Relaxed structures: AlAs0.125P0.875/In0.125Ga0.875As0.375P0.625 on AlP(001)

Each layer is strained to the substrate's lattice, and an alloy is one quasirandom cell.

Bulk In0.125Ga0.875As0.375P0.625, strained in its (001) plane (6 As, 14 Ga, 2 In and 10 P atoms), relaxed in r2SCAN+rVV10:
32
Lattice="7.7259 0 0 0 7.7259 0 0 0 11.3448" pbc="T T T"
In 3.914 0.041 0.715
Ga 7.679 0.045 0.732
In 3.86 3.824 0.77
Ga 7.722 3.821 0.782
As 1.85 0.009 2.235
P 5.884 0.011 2.241
P 1.841 3.85 2.241
P 5.881 3.852 2.238
Ga 5.825 1.934 3.594
Ga 1.906 1.977 3.641
Ga 1.905 5.745 3.626
Ga 5.827 5.792 3.58
P 3.879 1.946 4.945
P 3.879 5.779 4.947
P 7.713 1.945 4.983
P 7.713 5.779 4.988
Ga 3.866 0.007 6.298
Ga 7.724 0.007 6.295
Ga 3.913 3.854 6.345
Ga 7.678 3.853 6.341
As 1.914 0.02 7.748
As 1.914 3.845 7.747
P 5.813 3.844 7.746
As 5.812 0.017 7.751
Ga 5.836 5.743 9.112
Ga 1.89 1.936 9.24
Ga 5.83 1.982 9.193
Ga 1.885 5.794 9.161
P 3.874 1.952 10.473
As 3.875 5.777 10.476
P 7.708 1.948 10.667
As 7.707 5.78 10.667

A superlattice of the two layers (24 Al, 11 As, 20 Ga, 4 In and 37 P atoms), relaxed in r2SCAN:
96
Lattice="7.7259 0 0 0 7.7259 0 0 0 33.5528" pbc="T T T"
Al 3.907 7.72 0.621
Al 3.877 3.869 0.672
Al 7.716 3.879 0.711
Al 7.685 7.71 0.662
P 1.939 3.877 2.047
As 1.94 7.712 2.044
P 5.79 3.876 2.066
P 5.789 7.712 2.051
Al 5.83 1.929 3.402
Al 1.896 1.972 3.43
Al 5.792 5.795 3.447
Al 1.936 5.755 3.476
As 3.87 1.935 4.824
P 7.719 1.936 4.82
P 3.87 5.789 4.83
P 7.72 5.789 4.824
Al 3.868 3.901 6.232
Al 7.72 3.864 6.198
Al 0.001 7.725 6.191
Al 3.862 7.687 6.225
P 1.927 3.868 7.575
P 5.799 3.868 7.574
P 1.927 7.72 7.574
P 5.799 7.72 7.573
Al 1.939 1.93 8.937
Al 5.786 1.936 8.93
Al 1.934 5.795 8.944
Al 5.791 5.789 8.937
P 3.867 1.937 10.318
P 7.72 1.937 10.279
P 3.867 5.788 10.32
P 7.72 5.788 10.279
Al 0 3.868 11.644
Al 7.685 7.721 11.617
Al 3.901 0.001 11.681
Al 3.861 3.862 11.708
P 1.893 3.87 13.048
P 5.83 3.869 13.034
As 1.894 7.719 13.058
P 5.829 7.718 13.054
Al 5.881 1.942 14.396
Al 1.837 1.976 14.446
Al 5.839 5.781 14.426
Al 1.882 5.75 14.476
As 3.873 1.951 15.702
P 3.875 5.771 15.692
P 7.706 1.948 15.913
P 7.708 5.777 15.903
In 3.872 3.903 17.341
Ga 7.71 3.869 17.323
In 3.9 7.682 17.283
Ga 7.689 7.721 17.273
P 1.833 3.875 18.786
P 5.89 3.874 18.802
As 1.841 7.713 18.799
P 5.89 7.714 18.783
Ga 5.825 1.928 20.122
Ga 1.906 1.983 20.168
Ga 1.895 5.742 20.205
Ga 5.837 5.797 20.156
P 3.879 1.946 21.479
P 7.713 1.945 21.519
P 3.88 5.78 21.507
P 7.713 5.781 21.566
Ga 3.867 0.013 22.845
Ga 0 0.019 22.85
Ga 3.914 3.85 22.892
Ga 7.679 3.844 22.896
As 1.918 0.027 24.299
As 5.81 0.021 24.301
As 1.918 3.841 24.298
P 5.812 3.838 24.297
Ga 5.827 1.982 25.746
Ga 5.836 5.741 25.657
Ga 1.888 5.797 25.705
Ga 1.897 1.936 25.795
P 3.876 1.953 27.031
As 3.876 5.778 27.027
P 7.709 1.949 27.211
As 7.709 5.781 27.211
In 3.921 0.042 28.615
Ga 7.674 0.048 28.62
Ga 0.002 3.819 28.669
In 3.854 3.826 28.67
As 1.846 0.016 30.118
P 5.891 0.018 30.142
P 1.835 3.845 30.144
P 5.887 3.846 30.12
Ga 5.835 1.945 31.498
Ga 1.897 1.967 31.547
Ga 1.9 5.757 31.508
Ga 5.832 5.781 31.458
P 3.882 1.947 32.842
P 3.882 5.778 32.814
P 7.712 1.946 32.919
P 7.711 5.779 32.877
